Relaxed crystal structures

La2TeO6 (P212121), relaxed in PBEsol:
{"group": "P2_12_12_1", "cell": {"a": 9.433, "b": 5.503, "c": 10.345}, "sites": [["La", "4a", 0.8542, 0.2766, 0.2069], ["La", "4a", 0.968, 0.2797, 0.6098], ["Te", "4a", 0.2459, 0.2908, 0.1093], ["O", "4a", 0.3363, 0.498, 0.2413], ["O", "4a", 0.3858, 0.4265, -0.0045], ["O", "4a", 0.1121, 0.552, 0.0749], ["O", "4a", 0.1962, 0.0809, 0.9685], ["O", "4a", 0.3615, 0.0309, 0.1867], ["O", "4a", 0.1021, 0.1824, 0.2302]]}

LaYTeO6 (P212121), relaxed in r2SCAN:
{"group": "P2_12_12_1", "cell": {"a": 9.293, "b": 5.442, "c": 10.163}, "sites": [["Y", "4a", 0.8541, 0.2693, 0.2046], ["La", "4a", 0.9709, 0.2798, 0.6064], ["Te", "4a", 0.2387, 0.2823, 0.1088], ["O", "4a", 0.3212, 0.4892, 0.2473], ["O", "4a", 0.3813, 0.4223, 0.9953], ["O", "4a", 0.1055, 0.5502, 0.083], ["O", "4a", 0.1992, 0.0867, 0.9572], ["O", "4a", 0.3552, 0.0236, 0.1863], ["O", "4a", 0.088, 0.1412, 0.2149]]}

LaLuTeO6 (P212121), relaxed in r2SCAN:
{"group": "P2_12_12_1", "cell": {"a": 9.242, "b": 5.411, "c": 10.083}, "sites": [["Lu", "4a", 0.8547, 0.2649, 0.2041], ["La", "4a", 0.9716, 0.2798, 0.6052], ["Te", "4a", 0.237, 0.2788, 0.1088], ["O", "4a", 0.3169, 0.4878, 0.2494], ["O", "4a", 0.3812, 0.4203, 0.995], ["O", "4a", 0.1036, 0.549, 0.0852], ["O", "4a", 0.2013, 0.0867, 0.9534], ["O", "4a", 0.3542, 0.0207, 0.1869], ["O", "4a", 0.0843, 0.1281, 0.2114]]}

LaYTeO6 (P212121), no spin, relaxed in r2SCAN:
{"group": "P2_12_12_1", "cell": {"a": 8.913, "b": 5.467, "c": 10.595}, "sites": [["Y", "4a", 0.8534, 0.2975, 0.1708], ["La", "4a", 0.979, 0.2554, 0.6006], ["Te", "4a", 0.2315, 0.2665, 0.1228], ["O", "4a", 0.2938, 0.496, 0.2526], ["O", "4a", 0.3764, 0.419, 0.0161], ["O", "4a", 0.0768, 0.4788, 0.0625], ["O", "4a", 0.2215, 0.0251, 0.9882], ["O", "4a", 0.3594, 0.0353, 0.216], ["O", "4a", 0.0727, 0.1165, 0.2159]]}

LaLuTeO6 (P212121), relaxed in r2SCAN:
{"group": "P2_12_12_1", "cell": {"a": 8.809, "b": 5.428, "c": 10.555}, "sites": [["Lu", "4a", 0.8534, 0.3004, 0.1674], ["La", "4a", 0.982, 0.2538, 0.5996], ["Te", "4a", 0.2278, 0.2642, 0.1238], ["O", "4a", 0.2875, 0.5014, 0.2523], ["O", "4a", 0.3717, 0.4209, 0.0151], ["O", "4a", 0.0689, 0.4686, 0.0605], ["O", "4a", 0.2239, 0.0195, 0.9886], ["O", "4a", 0.3578, 0.0365, 0.2194], ["O", "4a", 0.0673, 0.1064, 0.2148]]}

LaYTeO6 (P321), relaxed in r2SCAN:
{"group": "P321", "cell": {"a": 9.146, "c": 5.435}, "sites": [["La", "3e", 0.3949, 0, 0], ["Y", "3f", 0.7241, 0, 0.5], ["Te", "1a", 0, 0, 0], ["Te", "2d", "1/3", "2/3", 0.4849], ["O", "6g", 0.1161, 0.9193, 0.7935], ["O", "6g", 0.4014, 0.5398, 0.6887], ["O", "6g", 0.2277, 0.7606, 0.2786]]}

LaYTeO6 (P212121), relaxed in r2SCAN:
{"group": "P2_12_12_1", "cell": {"a": 9.298, "b": 5.334, "c": 10.175}, "sites": [["La", "4a", 0.8548, 0.2741, 0.215], ["Y", "4a", 0.9635, 0.287, 0.6177], ["Te", "4a", 0.2532, 0.2948, 0.1012], ["O", "4a", 0.3477, 0.4973, 0.2377], ["O", "4a", 0.3957, 0.44, 0.9906], ["O", "4a", 0.1186, 0.5625, 0.0605], ["O", "4a", 0.1979, 0.0783, 0.9615], ["O", "4a", 0.3685, 0.025, 0.1788], ["O", "4a", 0.1105, 0.2025, 0.2296]]}
